Relaxed surfaces of La4Si4O13 (Pc)

Miller indices refer to the conventional cell with roughly a = 5.5 Å, b = 8.7 Å, c = 14.2 Å, beta = 113.4°. A slab's termination, or an adsorbate's site, needn't be the most stable one. Unless it was free, the lattice is the bulk crystal's, which may come from another functional.

A (100) slab (24 La, 78 O and 24 Si atoms), relaxed in r2SCAN with the first 54 atoms held:
126
Lattice="8.6602 0 0 0 14.1529 0 0 0 30.668" pbc="T T F"
O 4.005 5.348 12.291
O 4.655 12.425 12.291
O 3.375 2.847 12.38
O 5.286 9.924 12.38
La 8.002 0.089 12.812
La 0.659 7.166 12.812
La 3.657 0.413 12.864
La 5.003 7.49 12.864
O 0.943 4.746 13.322
O 7.717 11.822 13.322
O 8.463 2.443 13.373
O 0.198 9.52 13.373
O 6.961 6.62 14.119
O 1.699 13.696 14.119
O 3.054 6.885 14.212
O 5.606 13.961 14.212
Si 8.603 3.8 14.265
Si 0.057 10.876 14.265
La 3.17 4.304 14.523
La 5.49 11.381 14.523
Si 6.868 5.239 15.016
Si 1.793 12.315 15.016
O 3.407 1.855 15.051
O 5.254 8.932 15.051
O 5.32 4.786 15.199
O 3.34 11.863 15.199
O 7.87 0.188 15.332
O 0.79 7.265 15.332
O 0.847 3.504 15.617
O 7.813 10.58 15.617
Si 6.3 0.059 15.65
Si 2.361 7.136 15.65
La 1.111 1.1 16.238
La 7.549 8.177 16.238
O 5.758 1.418 16.361
O 2.902 8.494 16.361
Si 4.182 1.786 16.481
Si 4.478 8.863 16.481
O 7.306 5.658 16.556
O 2.675 5.817 16.556
O 1.354 12.735 16.556
O 5.985 12.893 16.556
O 4.005 3.164 17.283
O 4.655 10.241 17.283
O 3.375 0.663 17.372
O 5.286 7.74 17.372
La 0.659 4.982 17.804
La 8.002 12.058 17.804
La 5.003 5.305 17.856
La 3.657 12.382 17.856
O 0.943 2.562 18.314
O 7.717 9.638 18.314
O 8.463 0.259 18.365
O 0.198 7.336 18.365
La 8.092 2.055 8.222
La 0.568 9.131 8.222
O 0.923 6.735 8.304
O 7.737 13.811 8.304
O 8.491 4.283 8.863
O 0.169 11.359 8.863
O 1.458 1.594 9.111
O 5.885 1.819 9.069
O 7.202 8.671 9.111
O 2.775 8.895 9.069
Si 8.637 5.839 9.332
Si 0.023 12.915 9.332
La 3.113 6.409 9.631
La 5.547 13.485 9.631
Si 1.782 0.23 9.983
O 5.325 6.855 9.957
Si 6.878 7.306 9.983
O 3.335 13.932 9.957
O 3.263 4.111 10.1
O 5.397 11.187 10.1
Si 6.231 2.145 10.626
O 7.846 2.088 10.623
O 0.814 9.164 10.623
Si 2.429 9.221 10.626
O 0.915 5.763 10.718
O 7.745 12.839 10.718
La 1.112 3.273 11.201
O 5.684 3.557 11.192
La 7.549 10.35 11.201
O 2.976 10.633 11.192
O 5.755 0.881 11.533
Si 4.133 3.973 11.457
O 2.905 7.957 11.533
Si 4.527 11.049 11.457
O 1.47 0.663 11.554
O 7.19 7.739 11.554
O 7.04 4.456 19.123
O 1.62 11.532 19.123
O 2.991 4.807 19.166
O 5.669 11.883 19.166
Si 8.647 1.589 19.282
Si 0.013 8.665 19.282
La 3.112 2.123 19.527
La 5.548 9.2 19.527
Si 6.923 3.055 20.014
Si 1.737 10.132 20.014
O 5.343 2.639 20.053
O 5.241 6.751 20.097
O 3.318 9.716 20.053
O 3.419 13.828 20.097
O 0.944 1.186 20.542
O 0.808 5.144 20.453
O 7.716 8.262 20.542
O 7.852 12.22 20.453
Si 2.398 5.034 20.66
Si 6.262 12.11 20.66
La 7.435 5.977 21.056
La 1.225 13.054 21.056
O 2.922 6.386 21.419
O 5.738 13.463 21.419
O 2.928 3.742 21.497
O 5.732 10.818 21.497
O 7.135 3.537 21.582
Si 4.499 6.768 21.581
O 1.525 10.613 21.582
Si 4.161 13.845 21.581
O 4.02 1.16 22.209
O 4.64 8.237 22.209
La 4.966 3.231 22.425
O 5.324 5.629 22.417
La 3.695 10.307 22.425
O 3.336 12.706 22.417

A (010) slab (16 La, 52 O and 16 Si atoms), relaxed in r2SCAN:
84
Lattice="5.449 0 0 0.2236 12.9663 0 0 0 33.3556" pbc="T T F"
O 1.408 7.183 7.548
Si 1.881 5.606 7.834
La 4.816 7.466 8.428
O 0.728 2.232 8.722
La 4.272 3.577 8.823
O 4.801 9.756 8.85
O 0.458 5.258 8.855
O 3.051 5.771 9.103
Si 3.999 10.354 10.043
O 2.446 10.276 10.097
Si 1.235 2.276 10.233
O 2.623 3.122 10.519
O 1.403 0.795 10.902
O 5.284 7.578 10.897
O 0.077 3.133 11.026
La 1.489 5.39 11.097
O 4.76 10.854 11.343
O 2.682 7.437 11.677
O 4.362 5.359 11.943
Si 4.196 6.961 11.968
La 1.35 9.466 11.95
Si 1.405 0.439 12.477
O 1.79 11.827 12.747
La 4.11 3.167 12.991
O 2.699 1.116 13.25
O 0.07 0.965 13.263
O 1.849 4.573 13.288
O 4.66 7.503 13.453
La 4.276 11.903 13.513
O 2.992 9.651 13.684
O 5.519 9.822 14.185
Si 4.233 8.818 14.306
Si 1.528 4.332 14.857
O 0.143 3.442 15.015
O 2.761 3.339 15.341
La 1.517 1.135 15.543
O 3.097 11.925 15.723
O 3.786 8.558 15.82
O 0.221 12.22 15.896
La 1.643 9.945 16.084
O 1.099 7.563 16.469
Si 1.457 5.979 16.589
Si 4.294 12.462 16.767
O 3.712 1.079 16.886
La 4.256 3.462 17.272
O 0.949 2.075 17.535
O 2.834 5.737 17.46
O 0.261 5.442 17.633
La 4.354 7.618 17.813
O 5.597 9.823 18.015
O 2.98 9.926 18.34
Si 4.364 10.815 18.498
Si 1.396 2.335 19.05
O 2.683 3.339 19.17
O 0.156 3.167 19.671
La 1.44 5.42 19.842
O 1.824 1.02 19.903
O 2.906 7.448 20.093
O 5.535 7.599 20.106
O 4.685 11.056 20.068
La 1.497 9.65 20.364
O 4.402 5.344 20.609
Si 4.241 6.922 20.879
Si 1.36 0.478 21.388
La 3.963 2.983 21.405
O 1.749 11.842 21.413
O 5.295 0.954 21.679
O 1.924 4.371 22.013
O 2.913 9.616 22.33
La 4.325 11.873 22.259
O 2.447 1.095 22.459
O 4.239 7.278 22.454
O 5.459 9.605 22.836
Si 4.072 8.759 23.122
O 5.059 3.792 23.258
Si 1.163 3.871 23.312
O 0.439 12.254 24.252
O 1.965 3.273 24.506
La 1.659 10.06 24.532
O 3.295 11.741 24.501
O 3.565 8.715 24.634
La 1.98 0.983 24.928
Si 4.717 12.089 25.522
O 4.021 0.7 25.807

A (100) slab (24 La, 78 O and 24 Si atoms), relaxed in r2SCAN with the first 42 atoms held:
126
Lattice="8.6602 0 0 0 14.1529 0 0 0 29.8895" pbc="T T F"
O 4.005 5.348 12.812
O 4.655 12.425 12.812
O 3.375 2.847 12.901
O 5.286 9.924 12.901
La 8.002 0.089 13.333
La 0.659 7.166 13.333
La 3.657 0.413 13.385
La 5.003 7.49 13.385
O 0.943 4.746 13.843
O 7.717 11.822 13.843
O 8.463 2.443 13.894
O 0.198 9.52 13.894
O 6.961 6.62 14.64
O 1.699 13.696 14.64
O 3.054 6.885 14.733
O 5.606 13.961 14.733
Si 8.603 3.8 14.786
Si 0.057 10.876 14.786
La 3.17 4.304 15.044
La 5.49 11.381 15.044
Si 6.868 5.239 15.537
Si 1.793 12.315 15.537
O 3.407 1.855 15.572
O 5.254 8.932 15.572
O 5.32 4.786 15.72
O 3.34 11.863 15.72
O 7.87 0.188 15.853
O 0.79 7.265 15.853
O 0.847 3.504 16.138
O 7.813 10.58 16.138
Si 6.3 0.059 16.171
Si 2.361 7.136 16.171
La 1.111 1.1 16.759
La 7.549 8.177 16.759
O 5.758 1.418 16.882
O 2.902 8.494 16.882
Si 4.182 1.786 17.002
Si 4.478 8.863 17.002
O 7.306 5.658 17.077
O 2.675 5.817 17.077
O 1.354 12.735 17.077
O 5.985 12.893 17.077
O 5.612 1.118 7.645
O 3.048 8.195 7.645
O 3.744 4.363 7.674
O 4.916 11.439 7.674
La 3.795 2.374 8.525
La 4.865 9.45 8.525
La 7.563 1.95 8.642
La 1.098 9.027 8.642
La 3.315 6.111 8.84
La 5.345 13.187 8.84
O 0.882 6.652 8.86
O 7.778 13.729 8.86
O 1.412 1.696 9.432
O 8.347 4.234 9.377
O 7.248 8.772 9.432
O 0.313 11.31 9.377
Si 8.6 5.761 9.847
O 5.327 7.024 9.797
Si 0.061 12.837 9.847
O 3.333 14.1 9.797
O 5.616 2.005 9.999
O 3.044 9.081 9.999
Si 1.835 0.329 10.259
Si 6.825 7.405 10.259
O 3.38 3.988 10.558
O 5.28 11.065 10.558
O 7.841 1.99 11.191
O 0.819 9.066 11.191
O 0.635 5.682 11.325
O 8.025 12.759 11.325
Si 6.252 2.16 11.468
Si 2.408 9.236 11.468
La 1.061 3.299 11.611
La 7.599 10.375 11.611
O 1.685 0.647 11.864
O 6.975 7.723 11.864
O 5.773 3.643 11.973
Si 4.166 3.987 11.989
O 2.888 10.719 11.973
Si 4.494 11.063 11.989
O 5.838 1.006 12.489
O 2.823 8.083 12.489
O 3.956 3.158 17.842
O 4.704 10.235 17.842
O 3.394 0.662 17.944
O 5.266 7.739 17.944
La 0.708 5.038 18.183
La 4.907 5.293 18.204
La 7.952 12.114 18.183
La 3.753 12.37 18.204
O 8.245 0.367 18.672
O 0.415 7.444 18.672
O 0.899 2.598 18.909
O 7.761 9.674 18.909
O 2.885 4.932 19.709
O 5.775 12.009 19.709
Si 8.617 1.506 19.762
O 6.374 4.121 19.824
Si 0.043 8.582 19.762
O 2.286 11.197 19.824
La 2.997 2.29 20.088
La 5.663 9.367 20.088
O 0.494 5.202 20.704
O 8.166 12.278 20.704
O 1.032 0.872 20.83
Si 6.85 2.823 20.753
O 7.628 7.949 20.83
Si 1.811 9.899 20.753
O 5.502 1.752 20.901
O 3.158 8.828 20.901
Si 2.055 4.987 21.116
O 4.986 6.962 21.081
Si 6.605 12.063 21.116
O 3.674 14.038 21.081
La 7.137 5.733 21.625
La 1.523 12.809 21.625
Si 5.077 0.367 21.656
Si 3.583 7.443 21.656
O 2.409 3.628 21.862
O 6.251 10.705 21.862
O 2.436 6.383 21.966
O 6.224 13.459 21.966
O 7.098 3.509 22.184
O 1.563 10.585 22.184

A (10-2) slab (24 La, 78 O and 24 Si atoms), relaxed in r2SCAN with the first 50 atoms held:
126
Lattice="8.6602 0 0 0 13.9797 0 0 0 30.9976" pbc="T T F"
O 7.813 2.783 12.594
O 0.847 9.773 12.594
La 3.657 5.643 12.874
La 5.003 12.633 12.874
La 8.002 5.379 13.069
La 0.659 12.369 13.069
O 5.254 1.224 13.375
O 3.407 8.214 13.375
O 4.655 3.735 14.003
O 4.005 10.725 14.003
O 5.606 6.183 14.25
O 3.054 13.173 14.25
Si 4.478 2.198 14.425
O 1.699 5.931 14.374
Si 4.182 9.188 14.425
O 6.961 12.921 14.374
O 2.902 1.854 14.604
O 5.758 8.844 14.604
La 7.549 1.544 14.745
La 1.111 8.534 14.745
O 0.79 0.258 14.763
O 7.87 7.248 14.763
Si 2.361 0.395 15.077
Si 6.3 7.385 15.077
O 7.717 4.05 15.154
O 0.943 11.039 15.154
O 5.286 2.048 15.851
O 3.375 9.038 15.851
Si 1.793 5.604 15.988
Si 6.868 12.594 15.988
La 5.49 4.599 16.311
La 3.17 11.589 16.311
O 3.34 5.419 16.439
O 5.32 12.409 16.439
Si 0.057 4.061 16.49
Si 8.603 11.051 16.49
O 2.675 0.119 16.653
O 5.985 7.109 16.653
O 7.306 0.008 16.766
O 0.198 2.474 16.835
O 1.354 6.998 16.766
O 8.463 9.464 16.835
O 7.813 4.82 17.648
O 0.847 11.81 17.648
La 5.003 0.69 17.928
La 3.657 7.68 17.928
La 0.659 0.426 18.124
La 8.002 7.416 18.124
O 5.254 3.261 18.429
O 3.407 10.251 18.429
La 3.632 3.657 8.372
O 3.312 6.042 8.386
La 5.028 10.646 8.372
O 5.348 13.032 8.386
O 4.656 1.639 8.804
O 4.005 8.629 8.804
Si 4.527 0.12 9.296
O 1.584 3.893 9.305
O 5.597 4.154 9.28
Si 4.133 7.11 9.296
O 7.076 10.883 9.305
O 3.063 11.144 9.28
O 5.717 6.773 9.472
O 2.943 13.763 9.472
La 1.121 6.395 9.816
La 7.539 13.385 9.816
O 7.861 5.341 10.023
O 0.8 12.33 10.023
Si 6.28 5.373 10.1
Si 2.38 12.362 10.1
O 7.666 1.775 10.168
O 0.994 8.765 10.168
O 5.268 0.031 10.778
O 3.392 7.021 10.778
Si 1.741 3.472 10.891
Si 6.919 10.462 10.891
O 3.354 3.235 11.026
O 5.306 10.224 11.026
La 5.591 2.512 11.238
La 3.069 9.502 11.238
Si 0.019 1.951 11.452
Si 8.641 8.941 11.452
O 5.852 5.101 11.655
O 2.809 12.091 11.655
O 1.459 4.858 11.756
O 7.201 11.848 11.756
O 0.181 0.419 11.97
O 8.479 7.408 11.97
O 4.669 5.789 18.914
O 3.991 12.779 18.914
O 3.026 1.248 19.324
O 5.634 8.238 19.324
O 6.951 0.946 19.445
O 1.709 7.936 19.445
Si 4.494 4.286 19.461
Si 4.166 11.276 19.461
O 2.922 3.916 19.646
O 5.738 10.905 19.646
La 7.434 3.562 19.795
La 1.227 10.552 19.795
O 0.789 2.338 20.01
O 7.871 9.328 20.01
Si 2.397 2.478 20.165
O 7.702 6.042 20.175
Si 6.264 9.468 20.165
O 0.958 13.032 20.175
O 5.347 4.273 20.846
O 3.313 11.263 20.846
Si 6.861 0.523 21.048
Si 1.799 7.512 21.048
La 5.462 6.662 21.247
La 3.198 13.652 21.247
O 5.391 0.024 21.452
O 3.269 7.014 21.452
Si 8.635 6.098 21.562
Si 0.025 13.087 21.562
O 2.692 2.184 21.738
O 5.968 9.174 21.738
O 7.273 1.922 21.833
O 1.387 8.912 21.833
O 0.124 4.52 21.97
O 8.537 11.509 21.97
O 7.688 6.961 22.61
O 0.972 13.951 22.61
La 0.614 2.352 22.695
La 8.046 9.342 22.695

A (10-4) slab (32 La, 104 O and 32 Si atoms), relaxed in r2SCAN with the first 66 atoms held:
168
Lattice="8.6602 0 0 0 20.6905 0 0 0 28.9716" pbc="T T F"
Si 1.793 0.338 12.054
O 1.354 1.934 12.052
O 0.943 8.919 12.086
Si 6.868 10.683 12.054
O 7.306 12.279 12.052
O 7.717 19.264 12.086
Si 4.182 6.947 12.355
Si 4.478 17.292 12.355
O 3.34 0.396 12.539
O 5.32 10.742 12.539
La 3.657 3.096 12.733
O 5.758 6.735 12.679
La 5.003 13.441 12.733
O 2.902 17.08 12.679
La 3.17 9.963 12.827
La 5.49 20.308 12.827
La 8.002 2.962 13.032
La 1.111 6.533 12.953
La 0.659 13.307 13.032
La 7.549 16.878 12.953
Si 8.603 9.582 13.246
Si 0.057 19.927 13.246
O 7.87 5.42 13.597
O 0.79 15.765 13.597
O 5.606 4.239 13.67
O 3.375 7.513 13.672
O 3.054 14.585 13.67
O 5.286 17.858 13.672
Si 6.3 5.693 13.804
Si 2.361 16.038 13.804
O 7.813 0.464 13.886
O 1.699 4.081 13.901
O 0.847 10.809 13.886
O 6.961 14.426 13.901
O 8.463 8.365 14.322
O 0.198 18.711 14.322
O 4.655 1.983 14.65
O 4.005 12.328 14.65
O 5.985 6.222 15.314
O 3.407 9.831 15.329
O 2.675 16.567 15.314
O 5.254 20.176 15.329
O 7.717 2.82 15.501
Si 1.793 4.584 15.469
O 1.354 6.181 15.467
O 0.943 13.165 15.501
Si 6.868 14.929 15.469
O 7.306 16.526 15.467
Si 4.478 0.848 15.77
Si 4.182 11.194 15.77
O 3.34 4.643 15.953
O 5.32 14.988 15.953
O 2.902 0.636 16.094
La 3.657 7.343 16.148
O 5.758 10.981 16.094
La 5.003 17.688 16.148
La 5.49 3.864 16.242
La 3.17 14.209 16.242
La 7.549 0.434 16.368
La 8.002 7.208 16.447
La 1.111 10.779 16.368
La 0.659 17.553 16.447
Si 0.057 3.483 16.661
Si 8.603 13.828 16.661
O 7.87 9.666 17.011
O 0.79 20.011 17.011
O 3.942 4.001 7.939
O 4.718 14.346 7.939
O 3.346 1.342 8.527
O 7.7 7.982 8.488
O 5.314 11.687 8.527
O 0.96 18.327 8.488
O 1.028 4.526 8.748
O 2.853 8.014 8.678
O 7.632 14.871 8.748
O 5.807 18.359 8.678
Si 4.142 2.729 8.881
Si 4.518 13.074 8.881
Si 7.047 6.626 8.959
Si 1.614 16.971 8.959
O 5.485 6.691 9.13
O 3.175 17.037 9.13
O 5.73 2.465 9.162
La 3.212 5.734 9.247
O 2.93 12.81 9.162
La 5.448 16.079 9.247
La 4.862 9.258 9.317
La 3.798 19.603 9.317
La 1.251 2.205 9.586
La 1.011 8.886 9.627
La 7.409 12.551 9.586
La 7.649 19.231 9.627
O 7.871 1.089 9.8
Si 0.063 5.201 9.846
O 0.789 11.434 9.8
Si 8.598 15.546 9.846
O 5.625 0.009 10.261
Si 6.363 1.465 10.26
O 3.418 3.192 10.324
O 3.035 10.354 10.261
Si 2.297 11.81 10.26
O 5.242 13.537 10.324
O 0.857 6.488 10.491
O 6.909 10.166 10.496
O 7.803 16.834 10.491
O 1.751 20.512 10.496
O 8.376 4.068 10.928
O 0.284 14.413 10.928
O 4.074 8.169 11.309
O 4.586 18.515 11.309
O 6.163 1.96 11.801
O 3.402 5.622 11.849
O 2.497 12.305 11.801
O 5.258 15.968 11.849
O 5.307 1.44 17.072
O 3.353 11.785 17.072
O 5.581 8.537 17.181
O 3.079 18.882 17.181
Si 6.31 9.995 17.265
Si 2.35 20.341 17.265
O 7.819 4.676 17.357
O 1.858 8.304 17.391
O 0.842 15.021 17.357
O 6.802 18.649 17.391
O 0.272 2.24 17.701
O 8.388 12.585 17.701
O 4.38 6.327 18.223
O 4.28 16.672 18.223
O 5.153 3.799 18.708
O 3.508 14.145 18.708
O 7.259 0.042 18.816
O 2.63 0.23 18.76
O 7.744 7.152 18.783
O 1.401 10.387 18.816
O 6.03 10.576 18.76
O 0.916 17.498 18.783
Si 1.89 8.793 18.965
Si 6.77 19.139 18.965
Si 4.591 5.185 19.332
Si 4.069 15.53 19.332
La 5.312 1.421 19.533
La 3.348 11.766 19.533
La 5.587 8.132 19.604
O 3.376 9.016 19.621
La 3.073 18.477 19.604
O 5.284 19.361 19.621
La 0.459 1.015 19.824
La 8.201 11.361 19.824
La 7.733 4.654 19.892
La 0.927 14.999 19.892
Si 0.049 7.733 20.045
Si 8.611 18.078 20.045
O 3.147 4.889 20.103
O 5.513 15.234 20.103
O 7.179 2.342 20.308
O 1.482 12.688 20.308
O 5.64 5.79 20.409
O 3.02 16.135 20.409
O 7.797 9.003 20.586
O 0.863 19.348 20.586
O 1.084 3.304 20.673
Si 2.627 3.508 20.667
O 7.576 13.649 20.673
Si 6.033 13.853 20.667
O 0.193 6.41 20.947
O 8.467 16.755 20.947
O 3.581 2.332 20.999
O 5.079 12.677 20.999
